Crystal record: Y3O4At (P4/mmm)

Y3O4At was derived from La3O4At (P4/mmm; itself a constructed crystal) by replacing La by Y.

The geometry is from HSE06 (VASP, 520 eV cutoff) under symmetry constraints. Values from r2SCAN (VASP) and the machine-learned potential PET-MAD-S 1.6 follow a separate relaxation.

Computing times, on virtual CPUs of a shared Intel Xeon server
Method | k-points | One run
HSE06 (VASP) | 3×3×2 | 5.9 min on 4 CPUs
r2SCAN (VASP) | 6×6×3 | 3 min on 1 CPU
LC-ωPBE (VASP) | 3×3×2 | 3 min on 4 CPUs
HSE06+BSE (VASP) | 7×7×3 | 12 min on 16 CPUs
PET-MAD-S 1.6 | n/a | under 1 s on 1 CPU
One run is the wall time to compute the 8-atom cell from scratch, at fixed geometry with those k-points, plus any analysis of its bands, orbitals and charges, which differs between methods. Semilocal runs correct the energies, forces and stresses of HSE06 (VASP) for a coarse k-mesh, and a single run's time leaves them out. The time of a method with +BSE in its name includes its semilocal bands and screening, but not the run whose gap it borrows.

Spin-orbit coupling splits the 6p bands of At by 2 eV or more, so the gaps, masses and densities of states of a method without it are rough. Optical values are for the mean permittivity over polarisations, from direct transitions, broadened by 0.1 eV or more, and lack excitons, local fields and phonons. They have a k-mesh of their own (12×12×6), which can leave them a few per cent off. For HSE06 they come from its own bands, often on a coarser mesh. The onset of absorption is not the band gap. In tests on known crystals, it was typically 23% too low in PBEsol and 8% too low in r2SCAN, but 9% too high with the hybrid HSE06. The HSE06 k-mesh is coarse, which can put its gap about 0.1 eV off.

The crystal is tetragonal (P4/mmm). Its primitive cell in JSON:
{"lattice_angstrom": [[3.9486, 0.0, 0.0], [0.0, 3.9486, 0.0], [0.0, 0.0, 9.4338]], "species": ["O", "O", "O", "O", "Y", "Y", "Y", "At"], "fractional": [[0.0, 0.5, 0.1451], [0.0, 0.5, 0.8549], [0.5, 0.0, 0.1451], [0.5, 0.0, 0.8549], [0.0, 0.0, 0.0], [0.5, 0.5, 0.2376], [0.5, 0.5, 0.7624], [0.0, 0.0, 0.5]]}

Method | Band gap (eV) | Formation energy (eV/atom) | Volume per atom (Å³) | Onset of strong absorption (10 per μm), in eV
HSE06 | 3.02 | −3.378 | 18.39 | 4.02
r2SCAN | 2.30 | −3.482 | 18.44 | 3.95
PET-MAD-S 1.6 | n/a | n/a | 18.35 | n/a

In HSE06 the gap is indirect. LC-ωPBE typically makes a semiconductor's gap 4.5 eV too wide. The hybrid LC-ωPBE in the program VASP disagrees on the band gap, giving 8.24 eV. Excitons were added by the Bethe-Salpeter equation (HSE06+BSE, in VASP), on r2SCAN bands moved rigidly to the gap of HSE06. The equation's k-mesh and limited bands can put its refractive index 5% off, or 10% near the absorption edge. HSE06's gap is often 1 to 3 eV too narrow in a wide-gap crystal, and about 1 eV in a thin film, which puts the excitons too low by as much, and an index up to 15% too high. In HSE06+BSE, the mean refractive index at 589 nm is 2.34.

At 0 K, PET-MAD-S 1.6 finds a vibration that is very soft or unstable.